Relaxed structures from a DFT study of the reaction Si-C + NH3 → Si-NH2 + H-C of one molecule with one Si-C bond in amorphous SiOCN with 11% H (modelled as Si40O40N18C10H14)

They can include metastable forms, forms that only their symmetry keeps from distorting, and reference structures, such as a clean host or a free molecule. Many lattices were held, and may come from another functional. Learned potentials proposed many of the starting structures, and made any amorphous part.

A cell of the film with the gas or its products, at a minimum along the reaction's path (10 C, 17 H, 19 N, 40 O and 40 Si atoms), relaxed in r2SCAN+rVV10:
126
Lattice="11.8071 -0.0246 -0.1788 -0.0242 11.4162 0.0065 -0.1796 0.0069 11.4107" pbc="T T T"
O 10.582 7.352 -0.14
Si 10.044 10.091 -0.073
Si 5.226 6.173 -0.026
O 5.912 7.684 -0.045
C 0.735 0.761 0.081
C 2.234 3.448 0.057
Si 7.725 4.724 0.33
Si 9.023 7.515 0.297
C 3.336 6.559 0.366
Si 10.773 3.893 0.49
H 3.858 10.563 0.587
N 1.547 9.318 0.679
C 4.295 9.57 0.675
O 3.971 1.255 0.797
N 6.144 5.063 1.045
Si 1.28 2.304 1.133
Si 2.968 8.385 1.157
Si 2.649 5.071 1.293
C 9.184 4.281 1.39
H 5.151 9.609 1.36
N 10.85 9.976 1.444
Si 0.691 10.638 1.407
O 11.753 3.052 1.53
H 9.031 3.337 1.929
N 9.191 7.646 1.993
H 9.283 5.077 2.141
O 3.909 4.689 2.263
H 0.35 5.421 2.313
Si 3.86 1.645 2.37
O 2.304 2.209 2.433
Si 5.443 4.174 2.377
O 5.195 2.553 2.527
H 8.345 7.784 2.543
Si 10.471 8.685 2.523
C 1.384 5.501 2.644
O 2.724 8.051 2.73
O 0.033 7.895 2.934
O 1.268 11.073 2.874
Si 1.451 7.224 3.326
O 3.79 0.427 3.433
H 1.519 4.723 3.403
H 8.421 1.73 3.625
N 6.426 4.375 3.743
H 6.8 5.31 3.904
O 9.897 9.2 3.958
Si 2.337 0.029 4.115
H 9.316 3.187 4.051
H 3.778 4.912 4.272
C 8.633 2.426 4.452
H 1.632 2.262 4.622
O 10.364 0.211 4.909
N 3.583 4.142 4.904
O 1.582 7.508 4.934
O 2.549 10.046 4.927
Si 7.072 3.314 4.965
H 2.598 4.234 5.146
C 1.661 1.362 5.248
Si 10.431 10.041 5.221
H 0.612 1.083 5.395
Si 9.556 1.413 5.688
O 6.06 2.264 5.702
H 8.846 7.56 5.75
Si 1.597 8.971 5.661
O 0.119 9.611 5.727
H 4.088 4.363 5.759
O 7.508 4.398 6.065
H 0.773 6.294 6.215
N 8.077 7.072 6.199
O 9.478 9.703 6.488
O 10.68 2.197 6.579
O 9.957 5.024 6.626
O 8.491 0.674 6.681
Si 8.409 5.482 6.796
Si 2.332 1.877 6.932
N 0.768 5.571 6.927
O 3.899 1.506 7.006
N 6.803 9.736 6.958
O 5.577 7.304 7.143
Si 5.446 1.92 7.167
Si 7.03 8.029 7.174
O 2.064 8.672 7.157
Si 8.309 10.577 7.223
O 2.388 3.476 7.273
O 3.56 5.855 7.318
Si 2.205 5.032 7.658
Si 11.208 5.107 7.657
O 4.052 10.265 7.785
O 6.066 0.617 7.91
Si 11.499 2.079 7.985
N 1.192 1.248 8.136
O 5.773 3.177 8.14
Si 5.631 10.48 8.072
O 7.982 5.34 8.35
Si 4.598 6.671 8.285
Si 2.869 9.317 8.393
N -0.051 3.709 8.746
O 10.702 6.209 8.769
N 7.569 7.879 8.824
O 8.476 10.47 8.835
O 10.642 1.129 8.987
C 3.694 7.964 9.312
N 2.064 5.294 9.356
N 1.772 10.178 9.436
Si 7.314 6.328 9.45
Si 5.828 3.862 9.601
C 5.523 5.684 9.587
Si 1.627 0.468 9.665
Si 7.619 9.357 9.686
N 5.957 9.883 9.676
O 3.077 1.199 9.844
Si 0.969 4.221 10.143
Si 2.43 6.814 10.101
N 0.876 7.557 10.125
Si 11.309 6.535 10.241
O 11.05 9.774 10.218
O 4.726 3.12 10.524
O 7.22 3.7 10.49
Si 0.768 9.214 10.479
Si 10.629 1.214 10.608
Si 4.869 8.866 10.563
O 10.159 2.736 10.864
Si 3.452 2.291 10.977
N 11.609 5.022 11.002
N 8.02 6.219 11.005
N 8.472 9.114 11.136
O 9.469 0.236 11.158

A cell of the film with the gas or its products, at a minimum along the reaction's path (10 C, 17 H, 19 N, 40 O and 40 Si atoms), relaxed in r2SCAN+rVV10:
126
Lattice="11.8071 -0.0246 -0.1788 -0.0242 11.4162 0.0065 -0.1796 0.0069 11.4107" pbc="T T T"
O 10.586 7.336 -0.145
Si 10.044 10.085 -0.071
C 2.236 3.445 0.049
Si 5.224 6.164 -0.02
O 5.908 7.674 -0.03
C 0.732 0.753 0.076
Si 7.72 4.713 0.35
Si 9.033 7.504 0.306
C 3.334 6.54 0.357
Si 10.776 3.888 0.481
H 3.847 10.551 0.577
N 1.542 9.308 0.684
C 4.291 9.563 0.673
O 3.998 1.246 0.773
Si 1.277 2.299 1.118
N 6.127 5.05 1.065
Si 2.966 8.373 1.15
Si 2.636 5.064 1.292
C 9.188 4.271 1.397
H 5.14 9.608 1.366
N 10.845 9.976 1.446
Si 0.687 10.632 1.408
O 11.758 3.049 1.523
H 9.047 3.322 1.931
N 9.205 7.635 2.001
H 9.293 5.062 2.153
H 0.327 5.528 2.193
Si 3.859 1.607 2.342
O 3.871 4.675 2.308
O 2.311 2.192 2.415
Si 5.416 4.179 2.4
Si 10.466 8.694 2.534
O 5.153 2.555 2.575
C 1.338 5.526 2.599
H 8.359 7.756 2.555
O 2.736 8.042 2.725
O 1.257 11.074 2.877
O 0.04 7.935 2.965
Si 1.45 7.232 3.321
O 3.784 0.4 3.415
H 1.354 4.748 3.369
H 8.388 1.711 3.636
N 6.386 4.375 3.777
H 9.29 3.169 4.045
H 6.733 5.317 3.958
O 9.873 9.211 3.96
Si 2.329 0.022 4.115
H 3.161 4.208 4.191
C 8.61 2.41 4.457
H 1.717 2.306 4.637
H 3.588 5.638 4.831
O 10.368 0.208 4.915
O 1.606 7.497 4.928
O 2.534 10.046 4.936
Si 7.062 3.313 4.981
N 3.247 4.707 5.073
C 1.69 1.388 5.24
Si 10.429 10.036 5.226
H 0.621 1.171 5.349
H 4.028 4.275 5.566
Si 9.549 1.404 5.69
O 6.014 2.284 5.705
Si 1.593 8.953 5.665
O 0.111 9.585 5.721
H 8.87 7.544 5.77
O 7.513 4.388 6.08
H 0.745 6.092 6.064
N 8.093 7.059 6.21
O 9.484 9.701 6.5
O 10.67 2.19 6.578
O 9.965 5.005 6.626
O 8.484 0.666 6.683
Si 8.423 5.469 6.81
N 0.772 5.552 6.92
O 3.902 1.466 6.995
Si 2.332 1.854 6.953
N 6.814 9.723 6.966
Si 5.44 1.904 7.183
O 5.597 7.3 7.159
Si 7.05 8.019 7.186
O 2.066 8.666 7.161
Si 8.314 10.571 7.234
O 3.599 5.856 7.34
O 2.433 3.425 7.357
Si 2.24 5.01 7.577
Si 11.223 5.09 7.654
O 4.059 10.25 7.79
O 6.073 0.602 7.913
Si 11.491 2.062 7.983
N 1.174 1.209 8.125
Si 5.638 10.462 8.077
O 5.78 3.158 8.153
Si 4.618 6.67 8.304
O 7.996 5.326 8.364
Si 2.874 9.304 8.398
N -0.059 3.685 8.749
O 10.708 6.196 8.761
N 7.589 7.868 8.836
O 8.479 10.463 8.846
O 10.629 1.116 8.985
N 2.053 5.29 9.307
C 3.701 7.956 9.319
N 1.779 10.165 9.444
Si 7.327 6.317 9.464
Si 5.834 3.857 9.608
C 5.539 5.678 9.6
Si 1.618 0.453 9.663
Si 7.626 9.346 9.696
N 5.963 9.868 9.682
O 3.063 1.201 9.832
Si 0.98 4.215 10.116
Si 2.428 6.79 10.08
N 0.879 7.548 10.127
Si 11.314 6.522 10.232
O 11.051 9.766 10.222
O 4.725 3.119 10.522
O 7.218 3.69 10.509
Si 0.769 9.201 10.482
Si 10.621 1.207 10.605
Si 4.871 8.855 10.569
O 10.149 2.726 10.867
Si 3.449 2.29 10.963
N 11.614 5.007 10.987
N 8.017 6.209 11.026
N 8.475 9.103 11.147
O 9.464 0.228 11.159

A cell of the film with the gas or its products, at a minimum along the reaction's path (10 C, 17 H, 19 N, 40 O and 40 Si atoms), relaxed in r2SCAN+rVV10:
126
Lattice="11.8071 -0.0246 -0.1788 -0.0242 11.4162 0.0065 -0.1796 0.0069 11.4107" pbc="T T T"
O 10.607 7.44 -0.108
O 5.96 7.784 -0.059
Si 10.079 10.169 -0.12
C 0.792 0.815 0.021
Si 5.275 6.267 -0.029
C 2.298 3.502 0.072
Si 7.751 4.795 0.312
Si 9.037 7.609 0.296
C 3.404 6.642 0.41
Si 10.825 3.944 0.496
N 1.632 9.371 0.52
H 3.901 10.638 0.632
O 4.116 1.335 0.687
C 4.348 9.65 0.712
N 6.158 5.118 1.04
Si 1.344 2.32 1.115
Si 3.005 8.445 1.134
Si 2.711 5.123 1.33
Si 0.754 10.635 1.262
C 9.214 4.33 1.371
H 5.196 9.688 1.407
N 10.914 10.024 1.377
O 0.003 3.09 1.693
H 9.04 3.383 1.9
N 9.169 7.775 1.992
H 9.304 5.117 2.134
Si 3.95 1.585 2.271
O 2.374 2.088 2.4
Si 5.458 4.228 2.396
O 3.929 4.753 2.369
H 0.393 5.277 2.404
H 8.318 7.985 2.509
Si 10.505 8.763 2.49
O 5.184 2.597 2.573
C 1.427 5.477 2.669
O 2.647 8.078 2.671
O 1.45 10.843 2.699
O 0.004 7.871 2.867
O 3.99 0.22 3.16
Si 1.416 7.205 3.279
H 1.7 4.775 3.469
H 8.436 1.709 3.609
N 6.474 4.434 3.733
Si 2.59 11.029 3.847
H 9.358 3.174 3.948
H 6.833 5.377 3.877
O 10.005 9.33 3.934
C 8.676 2.439 4.397
O 2.841 9.67 4.708
H 0.861 0.94 4.772
O 10.513 0.318 4.941
H 2.484 1.658 4.894
Si 7.153 3.38 4.931
O 1.521 7.418 4.904
C 1.904 0.754 5.014
H 0.984 2.769 5.132
Si 10.592 10.137 5.202
O 6.085 2.377 5.646
H 8.824 7.624 5.609
Si 1.718 8.889 5.579
O 0.309 9.698 5.602
Si 9.615 1.491 5.671
N 1.546 3.212 5.838
H 1.963 0.362 6.029
O 7.684 4.444 6.008
H 1.162 4.128 6.062
N 8.126 7.154 6.177
H 0.922 6.316 6.262
O 9.639 9.795 6.482
O 8.547 0.731 6.64
O 10.648 2.349 6.592
O 10.075 5.183 6.628
O 3.845 1.761 6.842
Si 8.501 5.573 6.769
N 6.903 9.831 6.929
Si 5.421 2.06 7.096
Si 2.374 2.414 7.112
N 0.891 5.682 7.058
O 2.155 8.691 7.099
O 5.622 7.475 7.161
Si 7.104 8.126 7.159
Si 8.425 10.639 7.194
O 3.585 6.116 7.331
Si 11.275 5.234 7.718
O 4.107 10.328 7.698
O 6.003 0.727 7.814
O 2.822 3.722 7.946
Si 2.34 5.255 7.855
Si 11.533 2.223 7.955
Si 5.682 10.573 8.009
N 1.255 1.458 8.092
O 5.837 3.28 8.085
O 8.021 5.433 8.309
Si 4.66 6.843 8.312
Si 2.917 9.408 8.331
N 0.003 3.828 8.78
O 10.703 6.298 8.824
N 7.645 7.967 8.805
O 8.546 10.554 8.813
O 10.713 1.218 8.944
N 1.762 10.294 9.287
Si 7.372 6.417 9.431
C 3.724 8.112 9.351
Si 5.865 3.974 9.54
N 2.086 5.484 9.504
Si 1.671 0.582 9.574
C 5.573 5.801 9.569
N 6.001 9.982 9.631
Si 7.664 9.45 9.653
O 3.136 1.273 9.78
N 0.882 7.658 10.08
Si 1.028 4.327 10.191
Si 2.461 6.979 10.178
O 11.07 9.865 10.152
Si 11.344 6.625 10.281
O 7.25 3.801 10.447
Si 0.793 9.315 10.354
O 4.758 3.24 10.453
Si 10.689 1.288 10.567
Si 4.919 8.99 10.572
O 10.224 2.811 10.838
Si 3.511 2.379 10.905
N 8.051 6.3 11
O 9.522 0.322 11.125
N 8.498 9.205 11.112
N -0.151 5.134 11.229

A cell of the film after the reaction (10 C, 17 H, 19 N, 40 O and 40 Si atoms), relaxed in r2SCAN+rVV10:
126
Lattice="11.8071 -0.0246 -0.1788 -0.0242 11.4162 0.0065 -0.1796 0.0069 11.4107" pbc="T T T"
O 10.609 7.439 -0.108
O 5.961 7.784 -0.059
Si 10.081 10.168 -0.12
C 0.795 0.814 0.021
Si 5.276 6.267 -0.029
C 2.299 3.502 0.074
Si 7.752 4.794 0.312
Si 9.039 7.608 0.296
C 3.404 6.642 0.41
Si 10.826 3.943 0.497
N 1.633 9.367 0.518
H 3.902 10.638 0.632
O 4.117 1.335 0.69
C 4.35 9.65 0.712
N 6.16 5.118 1.041
Si 1.345 2.32 1.116
Si 3.007 8.444 1.134
Si 2.712 5.124 1.331
Si 0.757 10.633 1.26
C 9.215 4.328 1.371
H 5.197 9.688 1.407
N 10.916 10.023 1.377
O 0.004 3.089 1.694
H 9.04 3.38 1.899
N 9.173 7.774 1.992
H 9.305 5.114 2.136
Si 3.952 1.586 2.274
O 2.375 2.09 2.402
Si 5.459 4.23 2.397
O 3.93 4.754 2.37
H 0.393 5.284 2.4
H 8.322 7.98 2.511
Si 10.507 8.763 2.49
O 5.185 2.599 2.575
C 1.427 5.479 2.668
O 2.651 8.08 2.673
O 1.458 10.837 2.694
O 0.008 7.873 2.871
O 3.992 0.224 3.166
Si 1.42 7.207 3.281
H 1.695 4.775 3.468
H 8.435 1.711 3.611
N 6.475 4.436 3.735
Si 2.589 11.032 3.848
H 6.834 5.379 3.88
O 10.005 9.332 3.933
H 9.356 3.175 3.951
C 8.674 2.44 4.399
H 0.861 0.979 4.708
O 2.843 9.677 4.715
O 10.51 0.318 4.941
H 2.492 1.655 4.903
Si 7.151 3.38 4.933
O 1.526 7.42 4.905
C 1.887 0.764 4.996
H 0.979 2.769 5.138
Si 10.591 10.137 5.201
O 6.081 2.378 5.646
H 8.835 7.625 5.622
Si 1.719 8.891 5.58
O 0.308 9.698 5.6
Si 9.614 1.49 5.672
N 1.543 3.212 5.841
H 1.887 0.373 6.013
O 7.681 4.442 6.012
H 1.162 4.129 6.064
N 8.128 7.152 6.178
H 0.923 6.318 6.264
O 9.639 9.793 6.481
O 8.545 0.73 6.641
O 10.647 2.347 6.594
O 10.075 5.18 6.628
O 3.841 1.756 6.838
Si 8.501 5.571 6.771
N 6.903 9.829 6.929
Si 5.418 2.058 7.095
Si 2.373 2.415 7.113
N 0.892 5.682 7.059
O 2.153 8.691 7.101
O 5.624 7.472 7.16
Si 7.105 8.124 7.159
Si 8.425 10.637 7.194
O 3.585 6.117 7.331
Si 11.276 5.232 7.719
O 4.108 10.326 7.697
O 6.002 0.725 7.812
O 2.826 3.722 7.944
Si 2.341 5.255 7.855
Si 11.534 2.221 7.956
Si 5.683 10.571 8.008
N 1.257 1.457 8.094
O 5.832 3.277 8.086
O 8.022 5.431 8.311
Si 4.661 6.842 8.312
Si 2.918 9.407 8.331
N 0.005 3.827 8.781
O 10.702 6.296 8.824
N 7.646 7.966 8.806
O 8.547 10.553 8.812
O 10.715 1.216 8.945
N 1.763 10.294 9.288
Si 7.372 6.416 9.431
C 3.725 8.111 9.351
Si 5.865 3.973 9.54
N 2.088 5.482 9.505
Si 1.673 0.581 9.576
C 5.574 5.8 9.57
N 6.002 9.981 9.631
Si 7.665 9.449 9.653
O 3.138 1.272 9.782
N 0.882 7.655 10.077
Si 1.03 4.325 10.191
Si 2.462 6.978 10.178
O 11.072 9.864 10.151
Si 11.345 6.623 10.28
O 7.25 3.8 10.447
Si 0.793 9.313 10.352
O 4.76 3.239 10.456
Si 10.691 1.287 10.567
Si 4.92 8.989 10.572
O 10.227 2.809 10.839
Si 3.513 2.378 10.908
N 8.052 6.299 11.001
O 9.524 0.321 11.126
N 8.5 9.204 11.112
N -0.149 5.133 11.229
